Relaxed surfaces of Cu3Al3Zn2 (R-3m)

Miller indices refer to the conventional cell with roughly a = 4.0 Å, c = 24.8 Å. A slab's termination, or an adsorbate's site, needn't be the most stable one. Unless it was free, the lattice is the bulk crystal's, which may come from another functional.

A (10-17) slab (30 Al, 30 Cu and 20 Zn atoms), relaxed in r2SCAN:
80
Lattice="8.0756 0 0 -2.0189 11.7441 0 0 0 26.7154" pbc="T T F"
Cu -0.001 5.903 8.041
Al 2.02 7.235 8.042
Al 6.058 7.244 8.046
Cu 4.041 5.926 8.052
Al 5.974 4.514 8.229
Al 2.103 4.523 8.251
Zn 4.028 11.55 8.487
Zn 0.012 11.561 8.477
Cu 0 8.475 8.606
Cu 4.04 8.482 8.611
Al 2.016 9.982 8.717
Al 6.063 9.996 8.743
Cu 0.002 0.722 9.42
Zn 4.038 1.023 9.387
Cu 6.134 2.339 9.444
Cu 1.943 2.347 9.453
Zn -0.005 3.885 9.467
Zn 4.044 3.715 9.802
Al 0.004 6.586 10.401
Al 4.038 6.605 10.408
Cu 2.014 8.108 10.487
Cu 6.064 8.124 10.503
Al 0.006 9.468 10.853
Al 4.033 9.464 10.858
Al 2.05 0.61 11.23
Al 6.025 0.609 11.232
Cu 2.018 10.818 11.196
Cu 6.058 10.773 11.246
Zn -0.002 2.246 11.349
Zn 2.163 3.449 11.838
Zn 5.919 3.464 11.832
Cu 0.013 4.765 11.987
Cu 4.032 4.91 12.087
Zn 6.09 6.27 12.3
Zn 1.992 6.292 12.38
Al 2.016 8.931 12.867
Al 6.056 8.954 12.937
Cu 0.012 10.561 13.076
Cu 4.024 10.551 13.08
Al 4.041 0.261 13.305
Al -0.003 0.142 13.411
Cu 2.007 1.586 13.639
Cu 6.07 1.597 13.635
Al 0.003 3.216 13.849
Al 4.038 3.193 13.778
Zn 0.027 5.856 14.336
Zn 4.004 5.877 14.416
Cu 6.062 7.238 14.628
Cu 2.006 7.382 14.728
Zn -0.144 8.698 14.878
Zn 4.175 8.683 14.884
Zn 2.021 9.901 15.367
Cu 0.001 1.33 15.52
Cu 4.037 1.375 15.469
Al -0.031 11.537 15.486
Al 4.069 11.538 15.483
Al 2.013 2.679 15.862
Al 6.061 2.683 15.858
Cu 0.005 4.04 16.228
Cu 4.03 4.023 16.212
Al 6.056 5.542 16.308
Al 2.015 5.562 16.315
Zn 6.051 8.433 16.914
Zn 2.024 8.263 17.248
Cu 0.076 9.8 17.262
Cu 3.961 9.808 17.271
Zn 6.056 11.125 17.329
Cu 2.017 11.425 17.296
Al 0.003 2.166 17.998
Al 4.031 2.151 17.973
Cu 2.019 3.672 18.109
Cu 6.055 3.665 18.105
Zn 2.007 0.587 18.238
Zn 6.066 0.597 18.228
Al -0.084 7.624 18.465
Al 4.121 7.634 18.487
Al -0.001 4.912 18.674
Al 4.036 4.904 18.67
Cu 2.02 6.244 18.675
Cu 6.054 6.221 18.664

A (10-17) slab (15 Al, 15 Cu and 10 Zn atoms), relaxed in r2SCAN with the first 14 atoms held:
40
Lattice="4.0378 0 0 -2.0189 11.7441 0 0 0 26.089" pbc="T T F"
Zn 0 0.974 11.044
Cu 2.019 2.429 11.259
Zn 0 3.885 11.474
Al 0 6.592 12.1
Cu 2.019 8.168 12.198
Al 0 9.516 12.517
Cu 2.019 10.864 12.835
Al 2.019 0.697 12.933
Zn 2.019 3.403 13.559
Cu 0 4.859 13.774
Zn 2.019 6.314 13.989
Al 2.019 9.021 14.615
Cu 0 10.598 14.713
Al 0 0.202 15.032
Al 0 4.871 7.195
Cu 2.02 3.52 7.257
Al 0.001 2.171 7.522
Cu 2.019 6.06 7.79
Al 0.002 7.656 7.911
Zn 0.001 10.273 8.611
Cu 0.001 0.002 8.718
Zn 2.019 1.383 8.926
Al 2.02 4.205 9.605
Cu 0 5.725 9.678
Al 2.02 7.104 9.949
Cu 0 8.411 10.368
Al 2.02 10 10.425
Cu 2.018 1.571 15.357
Al -0.002 3.102 15.442
Zn -0.001 5.797 16.065
Cu 2.018 7.234 16.265
Zn -0.001 8.703 16.404
Al -0.003 11.517 17.115
Cu -0.002 1.326 17.258
Al 2.017 2.633 17.7
Cu -0.002 3.948 17.808
Al 2.017 5.391 17.848
Zn 2.017 8.252 18.423
Zn 2.016 10.912 18.641
Cu -0.002 9.611 18.704

A (10-14) slab (12 Al, 12 Cu and 8 Zn atoms), relaxed in r2SCAN:
32
Lattice="4.0378 0 0 0 9.6482 0 0 0 25.653" pbc="T T F"
Al 0 2.485 7.526
Cu 2.019 3.839 7.666
Al 0 5.116 7.961
Zn 2.019 8.577 8.296
Cu 0 0.197 8.413
Zn 2.019 1.493 8.734
Cu 2.019 6.107 8.866
Al 0 7.545 9.438
Al 2.019 3.841 10.14
Cu 0 5.288 10.568
Zn 0 0.366 10.907
Cu 2.019 1.696 11.267
Al 2.019 6.524 11.267
Zn 0 3.041 11.873
Cu 0 7.734 11.993
Al 2.019 9.239 12.514
Al 0 5.478 13.139
Cu 2.019 6.984 13.66
Zn 2.019 2.029 13.78
Cu 0 3.374 14.386
Al 0 8.193 14.386
Zn 2.019 4.703 14.746
Cu 2.019 9.43 15.085
Al 0 1.229 15.513
Al 2.019 7.172 16.215
Cu 0 8.61 16.787
Zn 0 3.577 16.919
Cu 2.019 4.872 17.24
Zn 0 6.141 17.357
Al 2.019 9.602 17.691
Cu 0 1.231 17.987
Al 2.019 2.585 18.127

A (01-12) slab (24 Al, 24 Cu and 16 Zn atoms), relaxed in r2SCAN:
64
Lattice="8.0756 0 0 0 8.7627 0 0 0 27.6233" pbc="T T F"
Al 0.002 3.389 7.059
Al 1.892 1.565 7.615
Al 6.227 1.439 7.678
Cu 6.045 3.802 8.341
Cu 2.06 3.893 8.341
Zn 0.362 8.442 8.523
Zn 3.443 8.511 8.528
Cu 4.054 2.174 8.792
Zn 6.081 6.164 9.062
Zn 2.006 6.322 9.105
Cu 0.007 2.039 9.298
Cu 6.044 8.617 9.569
Al 0.026 4.548 9.65
Al 4.046 4.546 9.715
Cu 4.096 6.95 10.279
Al 2.111 2.466 10.355
Al 5.984 2.465 10.389
Cu 8.023 6.909 10.371
Al 4.034 0.5 11.103
Al 0.028 0.435 11.204
Cu 0.019 2.958 11.724
Cu 4.04 2.977 11.802
Zn 2.051 7.422 11.768
Zn 6.029 7.407 11.868
Zn 4.052 5.483 12.344
Zn 8.071 5.442 12.38
Cu 2.054 1.182 12.488
Cu 6.049 1.174 12.514
Al 2.016 3.672 13.15
Al 6.076 3.653 13.169
Al 0.012 1.603 13.783
Al 4.05 1.577 13.841
Cu 2.026 5.987 13.793
Cu 6.064 5.956 13.831
Al 2.038 8.291 14.454
Al 6.054 8.272 14.473
Cu 2.011 2.006 15.109
Cu 6.092 1.999 15.135
Zn 4.033 6.501 15.243
Zn 0.014 6.461 15.279
Cu 0.002 0.204 15.821
Zn 1.991 4.537 15.756
Cu 4.057 0.222 15.899
Zn 6.089 4.522 15.855
Al 4.066 2.746 16.42
Al 8.072 2.681 16.52
Al 1.947 0.716 17.234
Al 6.149 0.714 17.268
Cu 0.058 4.993 17.344
Cu 3.985 5.035 17.252
Al 0.008 7.398 17.908
Al 4.064 7.396 17.973
Cu 2.006 3.327 18.054
Cu 4.044 1.142 18.325
Zn 6.044 5.621 18.518
Zn 2.043 5.779 18.561
Cu 0.016 1.007 18.832
Zn 7.48 3.432 19.096
Zn 4.4 3.501 19.1
Cu 2.007 8.142 19.283
Cu 6.098 8.05 19.282
Al 2.189 1.742 19.945
Al 5.93 1.615 20.008
Al 4.039 8.555 20.564

A (10-11) slab (18 Al, 18 Cu and 12 Zn atoms), relaxed in r2SCAN:
48
Lattice="8.0756 0 0 -2.0189 8.5269 0 0 0 24.5321" pbc="T T F"
Al 2.04 3.955 7.105
Cu 0.001 4.873 8.127
Cu 4.094 4.873 8.085
Zn 0.019 7.416 8.333
Zn 4.059 7.408 8.397
Al 0.092 2.449 8.486
Al 3.975 2.452 8.468
Cu 0.026 0.049 8.914
Cu 4.053 0.051 8.899
Al 2.036 6.041 9.025
Al 6.086 6.071 9.113
Cu 6.08 3.63 9.27
Cu 2.023 3.621 9.645
Zn 6.074 1.172 9.721
Zn 2.042 1.132 9.811
Al -0.037 4.487 10.539
Al 4.1 4.502 10.48
Zn 2.035 7.919 11.3
Zn 6.042 7.915 11.318
Cu 2.056 5.409 11.564
Cu 6.045 5.414 11.635
Al 6.064 2.868 11.828
Al 1.993 2.872 11.985
Cu 2.019 0.478 12.266
Cu 6.057 0.478 12.266
Al 0.026 6.611 12.548
Al 4.03 6.615 12.704
Cu 4.05 4.069 12.897
Cu -0.037 4.074 12.968
Zn -0.017 1.564 13.233
Zn 4.053 1.568 13.214
Al 2.056 4.996 13.993
Al 5.994 4.981 14.052
Zn -0.023 8.351 14.721
Zn 4.02 8.311 14.811
Cu -0.004 5.862 14.887
Cu 4.015 5.853 15.262
Al 4.009 3.412 15.419
Al -0.017 3.442 15.507
Cu -0.015 0.905 15.633
Cu 4.012 0.907 15.618
Al 1.927 7.034 16.046
Zn 6.036 2.075 16.135
Al 6.12 7.031 16.064
Zn 2 2.067 16.199
Cu 2.018 4.61 16.406
Cu 6 4.609 16.447
Al -0.021 5.528 17.427
